Relaxed structures from a DFT study of interstitial Zn at the As core of the 90° Shockley partial in GaAs (F-43m)

They can include metastable forms and reference structures, such as a clean host or a free molecule. Learned potentials proposed many of the starting structures, and made any amorphous part.

The defect in the dipole's cell (As288Ga288Zn, charge -1, net moment 1 μB), relaxed in r2SCAN:
577
Lattice="19.6274 -19.6999 0.0151 21.968 19.6999 -0.0305 0 0 16.0337" pbc="T T T"
As 20.423 -16.827 0.018
Ga 22.71 -15.99 0.013
As 15.674 -13.526 0.016
As 22.613 -13.536 0.008
Ga 17.994 -12.71 0.014
As 10.974 -10.286 0.023
As 17.968 -10.253 0.008
Ga 20.289 -9.434 0.005
As 20.33 -6.979 0.005
Ga 15.701 -6.157 0.001
Ga 22.65 -6.15 -0.001
Ga 29.491 -6.212 0.001
Ga 8.601 -6.118 0.013
As 36.28 -3.816 0.002
As 8.515 -3.658 0.015
As 15.827 -3.699 -0.002
As 22.77 -3.698 0.002
Ga 31.804 -3.125 0.039
Ga 3.837 -2.868 0.011
Ga 18.189 -2.886 0.002
As 38.242 -0.455 0.007
As 18.512 -0.441 0.002
Ga 1.167 0.422 0.031
Ga 20.84 0.404 -0.008
As 21.117 2.852 -0.005
As 35.442 2.86 0.022
As 14.338 3 -0.01
Ga 16.626 3.747 -0.006
Ga 37.753 3.722 0
As 23.569 6.146 -0.011
As 16.699 6.18 -0.008
Ga 32.924 6.907 0.009
Ga 18.997 6.978 -0.003
Ga 25.892 6.979 -0.014
As 19.027 9.42 0.002
As 25.942 9.44 -0.015
Ga 21.324 10.249 -0.013
Ga 28.265 10.266 -0.017
As 14.434 12.627 -0.014
As 21.303 12.701 -0.015
As 28.253 12.731 -0.021
Ga 23.598 13.535 -0.017
As 23.509 15.991 -0.022
Ga 18.872 16.763 -0.023
As 3.499 -0.414 0.074
Ga 7.902 0.42 0.051
As 32.222 -0.708 0.151
Ga 13.876 0.617 0.26
As 34.403 -0.731 1.305
Ga 11.62 0.621 1.319
Ga 12.177 -6.069 1.944
As 12.239 -3.581 1.856
Zn 35.105 -3.038 1.938
As 10.951 2.942 1.896
Ga 8.691 7.027 1.945
As 16.964 -16.817 2.035
Ga 19.271 -15.989 2.029
As 19.16 -13.536 2.019
As 26.034 -13.496 1.989
Ga 14.445 -12.776 2.026
Ga 21.465 -12.711 2.012
As 14.456 -10.287 2.013
As 21.439 -10.258 2.009
As 28.297 -10.247 1.985
Ga 16.791 -9.451 2.016
Ga 30.603 -9.484 1.995
Ga 9.808 -9.404 2.017
Ga 23.742 -9.421 2.007
As 30.594 -7.067 2.001
As 16.838 -6.981 2.02
As 23.779 -6.972 2.005
As 9.829 -6.908 2.01
Ga 32.896 -6.327 2.014
Ga 19.178 -6.165 2.012
Ga 26.088 -6.149 1.998
As 32.903 -3.945 2.017
As 5.047 -3.672 2.02
As 19.304 -3.706 2.019
As 26.188 -3.699 1.999
Ga 21.646 -2.871 2.007
Ga 28.505 -2.894 2.001
Ga 14.677 -2.829 1.981
As 21.926 -0.422 2.011
As 28.697 -0.436 1.955
Ga 17.477 0.404 2.025
Ga 24.272 0.419 1.978
Ga 31.005 0.355 1.977
Ga 39.341 0.445 1.965
As 31.659 2.755 2.018
As 4.227 2.876 2.004
As 17.698 2.857 1.996
As 24.591 2.867 1.984
Ga 20.005 3.683 2.001
Ga 26.955 3.679 1.958
Ga 6.478 3.768 1.962
Ga 13.196 3.831 1.967
As 34.09 6.009 2.018
As 20.119 6.137 1.997
As 27.057 6.148 1.978
As 13.259 6.249 1.992
Ga 15.569 6.989 1.995
Ga 22.429 6.968 1.991
Ga 29.403 6.951 1.964
As 15.583 9.422 1.993
As 22.478 9.424 1.987
As 29.45 9.437 1.975
Ga 17.875 10.244 2.001
Ga 24.787 10.264 1.989
As 17.848 12.687 2
As 24.776 12.724 1.986
Ga 20.134 13.506 1.984
Ga 27.089 13.565 1.988
As 20.054 15.957 1.975
Ga 22.319 16.804 1.977
As 22.019 19.266 1.982
Ga 7.36 -2.796 2.059
As 15.179 -0.411 2.06
Ga 4.674 0.434 2.063
Ga 34.137 3.469 2.056
As 7.054 -0.339 2.198
As 11.748 -0.367 3.65
Ga 34.151 -0.357 3.6
Ga 11.183 -2.764 3.913
Ga 9.848 3.823 3.928
As 9.842 6.252 3.94
As 20.424 -16.833 4.034
Ga 22.714 -15.988 4.026
As 15.659 -13.562 4.031
As 22.611 -13.537 4.018
Ga 17.98 -12.73 4.023
Ga 24.903 -12.7 4.009
As 10.965 -10.275 4.017
As 17.962 -10.272 4.017
As 24.874 -10.253 4.009
Ga 13.289 -9.416 4.007
Ga 20.283 -9.446 4.013
Ga 27.172 -9.434 3.996
As 20.33 -6.99 4.012
As 27.188 -6.997 4.005
As 13.321 -6.921 3.985
Ga 22.647 -6.151 4.008
Ga 29.493 -6.226 4.006
Ga 15.676 -6.132 4.022
Ga 8.676 -6.016 4.019
As 29.521 -3.793 4.024
As 15.772 -3.662 4.031
As 22.77 -3.699 4.009
As 36.26 -3.712 3.983
As 8.706 -3.504 4.026
Ga 31.823 -3.103 3.993
Ga 3.813 -2.884 4.013
Ga 18.155 -2.87 4.02
Ga 25.091 -2.862 4.003
As 31.859 -0.655 4.006
As 38.321 -0.471 3.962
As 3.486 -0.425 4.015
As 25.347 -0.411 3.999
Ga 1.168 0.419 3.993
Ga 20.826 0.406 4.034
Ga 27.668 0.429 3.983
As 14.271 2.876 3.954
As 21.127 2.855 4.003
As 28.064 2.869 3.989
As 7.566 3.005 3.988
Ga 16.572 3.676 3.993
Ga 23.46 3.695 3.992
Ga 30.445 3.667 3.975
Ga 37.735 3.681 4.024
As 16.677 6.126 3.991
As 30.544 6.136 3.985
As 23.581 6.155 3.993
Ga 18.978 6.95 3.998
Ga 32.899 6.928 3.988
Ga 12.135 7.04 3.996
Ga 25.909 6.987 3.985
As 19.017 9.4 3.995
As 12.137 9.465 3.993
As 25.964 9.456 3.988
Ga 14.452 10.218 4.004
Ga 21.319 10.222 3.989
Ga 28.293 10.297 3.981
As 14.451 12.644 3.999
As 21.3 12.67 3.977
As 28.311 12.782 3.984
Ga 16.713 13.541 4.002
Ga 23.591 13.516 3.987
As 23.494 15.972 3.979
Ga 18.899 16.753 3.983
As 18.48 -0.423 4.076
Ga 14.048 0.406 4.051
As 35.418 2.791 4.13
Ga 8.071 0.622 4.273
Ga 36.134 0.406 4.59
Ga 10.319 0.615 5.34
As 10.933 2.937 5.908
Ga 19.241 -16.019 6.045
As 19.139 -13.563 6.029
As 26.046 -13.482 6.023
Ga 14.426 -12.782 6.025
Ga 21.45 -12.726 6.024
As 14.45 -10.293 6.01
As 21.429 -10.269 6.019
As 28.33 -10.219 5.995
Ga 16.785 -9.465 6.019
Ga 9.805 -9.404 6.02
Ga 23.734 -9.424 6.01
Ga 30.637 -9.421 6.009
As 16.842 -6.997 6.012
As 23.775 -6.973 6.014
As 30.664 -6.981 6.01
As 9.827 -6.91 6.022
Ga 19.179 -6.175 6.015
Ga 32.981 -6.205 6.012
Ga 12.173 -6.07 6.005
Ga 26.085 -6.144 6.009
As 5.023 -3.704 6.009
As 19.309 -3.717 6.012
As 26.183 -3.692 6.017
As 33.042 -3.748 6.015
As 12.228 -3.578 6.001
Ga 21.65 -2.879 6.014
Ga 28.492 -2.872 6.017
Ga 7.326 -2.823 6.011
As 21.948 -0.43 6.021
As 28.721 -0.413 6.011
Ga 39.42 0.346 5.96
Ga 4.498 0.43 6.05
Ga 24.269 0.427 6.012
Ga 31.035 0.414 5.997
As 31.587 2.828 5.985
As 4.232 2.887 6.014
As 17.678 2.852 6.006
As 24.579 2.875 6.007
Ga 34.019 3.591 6.038
Ga 13.223 3.73 5.967
Ga 19.999 3.673 6.004
Ga 26.929 3.706 6.002
Ga 6.494 3.777 6.018
As 20.117 6.129 6.001
As 34.046 6.084 6.008
As 13.249 6.174 5.984
As 27.047 6.167 6
Ga 15.557 6.948 5.994
Ga 8.711 7.04 5.96
Ga 22.43 6.96 6
Ga 29.387 6.984 5.993
As 15.587 9.381 5.992
As 22.474 9.416 5.997
As 29.441 9.458 5.994
Ga 17.877 10.218 5.996
Ga 24.786 10.247 5.995
As 17.856 12.662 5.994
As 24.767 12.706 5.99
Ga 20.154 13.464 5.985
Ga 27.079 13.538 5.986
As 20.083 15.904 5.967
Ga 22.342 16.786 5.994
As 22.111 19.253 5.999
As 16.939 -16.908 6.053
Ga 35.379 -3.01 6.127
Ga 14.637 -2.799 6.057
As 6.783 -0.406 6.094
Ga 17.31 0.41 6.076
As 14.913 -0.345 6.197
As 35.99 -0.642 6.789
As 10.199 -0.394 7.654
Ga 10.83 -2.79 7.913
As 38.235 -0.643 7.868
As 32.144 -0.483 7.918
Ga 9.861 3.789 7.927
As 20.436 -16.84 8.035
Ga 22.72 -15.988 8.032
As 15.586 -13.657 8.027
As 22.618 -13.534 8.024
Ga 17.926 -12.783 8.026
Ga 24.9 -12.662 8.014
As 10.959 -10.257 8.034
As 17.935 -10.306 8.025
As 24.883 -10.221 8.012
Ga 20.262 -9.465 8.021
Ga 13.296 -9.438 8.013
Ga 27.189 -9.406 7.996
As 13.349 -6.96 7.989
As 20.315 -7.002 8.023
As 27.221 -6.962 8.005
Ga 15.698 -6.158 8.017
Ga 22.637 -6.161 8.02
Ga 29.531 -6.167 8.007
Ga 8.601 -6.124 8.028
As 8.517 -3.662 8.032
As 15.825 -3.699 8.013
As 22.759 -3.704 8.025
As 29.606 -3.716 8.003
Ga 31.915 -2.95 7.999
Ga 3.844 -2.878 8.031
Ga 18.186 -2.885 8.02
Ga 25.082 -2.862 8.023
As 18.515 -0.44 8.021
As 25.343 -0.409 8.03
Ga 20.845 0.407 8.02
Ga 27.667 0.433 8.033
As 7.618 2.893 8
As 21.121 2.855 8.014
As 28.064 2.875 8.015
As 14.339 2.998 8.005
Ga 37.602 3.537 8.002
Ga 16.63 3.741 8.008
Ga 23.453 3.692 8.019
Ga 30.446 3.679 8.008
As 23.571 6.148 8.011
As 30.538 6.147 8.008
As 9.831 6.221 7.959
As 16.703 6.173 8.006
Ga 12.129 7.001 7.984
Ga 19.001 6.973 8.004
Ga 25.898 6.973 8.015
Ga 32.887 6.952 8.016
As 12.128 9.431 7.99
As 19.031 9.415 8.002
As 25.943 9.435 8.007
Ga 14.443 10.171 7.99
Ga 21.332 10.235 8.005
Ga 28.267 10.258 8.009
As 14.444 12.593 7.986
As 21.31 12.684 8.003
As 28.253 12.725 8
Ga 23.606 13.519 8.002
As 23.518 15.974 8
Ga 18.971 16.631 8.006
As 36.34 -3.917 8.145
As 3.51 -0.421 8.101
Ga 1.181 0.411 8.06
Ga 7.908 0.419 8.081
As 35.137 2.765 8.079
Ga 16.738 13.364 8.051
Ga 34.404 0.394 8.288
Ga 13.88 0.616 8.271
Ga 11.621 0.618 9.343
As 12.239 -3.581 9.873
Ga 31.077 0.394 9.912
As 10.951 2.938 9.914
As 16.921 -16.865 10.017
Ga 19.243 -16.015 10.018
As 19.138 -13.56 10.024
As 26.039 -13.49 10.003
Ga 14.435 -12.773 10.034
Ga 21.45 -12.723 10.021
As 14.454 -10.285 10.022
As 21.433 -10.267 10.021
As 28.305 -10.235 9.998
Ga 16.787 -9.454 10.028
Ga 30.612 -9.472 10.009
Ga 9.803 -9.395 10.044
Ga 23.741 -9.422 10.019
As 16.837 -6.983 10.034
As 23.786 -6.971 10.019
As 30.611 -7.044 10.011
As 9.828 -6.903 10.03
Ga 32.926 -6.352 10
Ga 19.175 -6.167 10.028
Ga 12.177 -6.068 9.96
Ga 26.098 -6.139 10.011
As 32.908 -3.943 9.985
As 5.05 -3.675 10.043
As 19.301 -3.707 10.037
As 26.209 -3.688 10.015
Ga 21.641 -2.869 10.03
Ga 28.529 -2.871 10.01
Ga 14.676 -2.829 9.997
As 21.923 -0.419 10.046
As 28.766 -0.415 10.033
Ga 17.474 0.406 10.041
Ga 39.207 0.39 9.966
As 31.613 2.815 10.012
As 4.236 2.876 10.019
As 17.698 2.858 10.015
As 24.59 2.871 10.029
Ga 20.006 3.683 10.02
Ga 26.955 3.685 10.05
Ga 6.484 3.772 9.979
Ga 13.197 3.825 9.984
As 20.121 6.135 10.011
As 34.049 6.115 10.042
As 13.258 6.241 10.008
As 27.055 6.153 10.026
Ga 8.696 7.035 9.96
Ga 15.57 6.973 10.01
Ga 22.431 6.968 10.017
Ga 29.401 6.957 10.039
As 15.586 9.402 10.008
As 22.479 9.424 10.013
As 29.447 9.441 10.018
Ga 17.892 10.178 10.027
Ga 24.789 10.261 10.014
As 24.778 12.721 10.011
Ga 20.156 13.464 10.021
Ga 27.091 13.561 10.011
As 20.081 15.911 10.039
Ga 22.331 16.792 9.998
As 21.936 19.245 9.95
Ga 35.14 -3.084 10.108
Ga 7.363 -2.799 10.079
As 15.176 -0.412 10.076
Ga 4.669 0.432 10.092
Ga 24.271 0.423 10.052
Ga 34.027 3.636 10.069
As 17.883 12.607 10.05
As 7.05 -0.342 10.223
As 34.58 -0.685 10.475
As 32.367 -0.672 11.686
As 11.751 -0.37 11.669
Ga 11.184 -2.766 11.931
Ga 9.846 3.821 11.945
As 20.412 -16.833 12.027
Ga 22.708 -15.99 12.03
As 15.668 -13.547 12.031
As 22.607 -13.538 12.026
Ga 17.987 -12.724 12.032
Ga 24.901 -12.698 12.02
As 10.965 -10.253 12.049
As 17.968 -10.266 12.028
As 24.878 -10.248 12.02
Ga 13.295 -9.407 12.021
Ga 20.288 -9.442 12.026
Ga 27.178 -9.424 12.009
As 20.335 -6.986 12.025
As 27.206 -6.982 12.015
As 13.322 -6.914 11.999
Ga 29.512 -6.192 12.017
Ga 15.678 -6.127 12.036
Ga 22.653 -6.148 12.022
Ga 8.678 -6.015 12.043
As 29.547 -3.751 12.028
As 15.771 -3.658 12.047
As 22.779 -3.696 12.02
As 8.708 -3.504 12.047
Ga 31.861 -3.072 11.984
Ga 3.812 -2.877 12.031
Ga 18.153 -2.867 12.037
Ga 25.101 -2.855 12.023
As 38.25 -0.467 12.004
As 3.433 -0.424 12.02
As 25.417 -0.414 12.033
Ga 1.089 0.41 11.996
As 14.269 2.873 11.973
As 21.123 2.859 12.027
As 35.406 2.856 12.012
As 7.565 3.004 12.005
Ga 16.569 3.674 12.013
Ga 23.457 3.698 12.03
Ga 37.724 3.697 12.005
As 16.675 6.123 12.013
As 30.57 6.087 12.046
As 9.838 6.249 11.955
As 23.578 6.158 12.021
Ga 18.982 6.927 12.021
Ga 12.131 7.033 12.01
Ga 25.905 6.993 12.023
Ga 32.898 6.962 12.045
As 19.028 9.368 12.025
As 12.129 9.456 12.008
As 25.964 9.46 12.017
Ga 14.445 10.198 12.014
Ga 21.321 10.22 12.02
Ga 28.294 10.301 12.017
As 14.435 12.622 12.013
As 21.304 12.671 12.026
As 28.312 12.785 12.01
Ga 16.723 13.427 12.039
Ga 23.592 13.522 12.01
As 23.496 15.98 12.007
Ga 18.889 16.761 12.012
As 36.285 -3.835 12.089
As 18.47 -0.42 12.095
Ga 14.048 0.404 12.07
Ga 20.813 0.41 12.058
Ga 27.797 0.357 12.147
Ga 35.983 0.447 12.066
As 28.112 2.826 12.05
Ga 30.513 3.586 12.06
Ga 8.072 0.621 12.294
Ga 10.317 0.615 13.353
As 10.931 2.937 13.925
As 16.95 -16.833 14.045
Ga 19.257 -16 14.041
As 19.155 -13.543 14.04
As 26.035 -13.49 14.037
Ga 14.485 -12.723 14.037
Ga 21.461 -12.717 14.036
As 14.475 -10.252 14.023
As 21.435 -10.261 14.032
As 28.312 -10.236 14.01
Ga 16.808 -9.438 14.031
Ga 23.738 -9.422 14.022
Ga 30.615 -9.445 14.024
As 16.853 -6.977 14.026
As 23.779 -6.973 14.025
As 30.623 -7.015 14.027
As 9.829 -6.91 14.048
Ga 32.934 -6.267 14.032
Ga 19.19 -6.163 14.028
Ga 12.175 -6.071 14.025
Ga 26.088 -6.148 14.019
As 32.924 -3.84 14.031
As 5.021 -3.695 14.027
As 19.316 -3.708 14.025
As 26.192 -3.705 14.019
As 12.229 -3.579 14.02
Ga 21.658 -2.874 14.026
Ga 7.324 -2.816 14.028
Ga 28.474 -2.807 14.019
As 29.101 -0.468 14.021
As 34.993 -0.454 14.008
As 21.954 -0.427 14.032
Ga 24.283 0.415 14.018
Ga 32.642 0.356 13.964
Ga 39.322 0.415 14.028
As 31.876 2.746 14.013
As 4.217 2.885 14.024
As 17.671 2.852 14.026
As 24.598 2.868 14.026
Ga 13.221 3.729 13.985
Ga 19.991 3.671 14.026
Ga 26.961 3.694 14.029
Ga 34.199 3.656 14.039
Ga 6.482 3.772 14.03
As 20.113 6.126 14.029
As 34.13 6.128 14.027
As 13.246 6.174 14.001
As 27.057 6.159 14.024
Ga 8.7 7.027 13.974
Ga 15.551 6.953 14.013
Ga 22.422 6.962 14.022
Ga 29.404 6.96 14.026
As 15.58 9.387 14.015
As 22.473 9.418 14.023
As 29.449 9.443 14.02
Ga 17.883 10.188 14.02
Ga 24.781 10.258 14.016
As 17.87 12.622 14.026
As 24.766 12.716 14.012
Ga 20.138 13.504 14.016
Ga 27.076 13.549 14.004
As 20.058 15.963 14.014
Ga 22.326 16.812 14.009
As 22.031 19.275 14.017
Ga 9.808 -9.404 14.055
Ga 35.168 -2.945 14.071
Ga 14.637 -2.799 14.075
As 6.765 -0.402 14.1
Ga 4.473 0.427 14.05
Ga 17.3 0.41 14.096
As 14.908 -0.346 14.218
As 10.195 -0.391 15.664
Ga 10.828 -2.786 15.93
Ga 27.761 0.35 15.879
Ga 9.857 3.79 15.942
Ga 24.893 -12.671 16.032
As 24.87 -10.234 16.03
Ga 13.303 -9.44 16.034
Ga 27.172 -9.43 16.015
As 13.352 -6.961 16.009
As 27.19 -6.994 16.024
As 29.501 -3.783 16.01
Ga 25.094 -2.86 16.02
As 25.39 -0.417 16.008
Ga 35.971 0.463 15.966
As 28.127 2.816 16.001
As 7.612 2.894 16.013
Ga 30.55 3.56 16
Ga 23.448 3.689 16.019
As 30.582 6.067 16.002
As 9.829 6.222 15.975
Ga 12.127 7.006 16.001
As 12.128 9.437 16.007
Ga 14.44 10.203 16.013
Ga 16.719 13.468 16.002
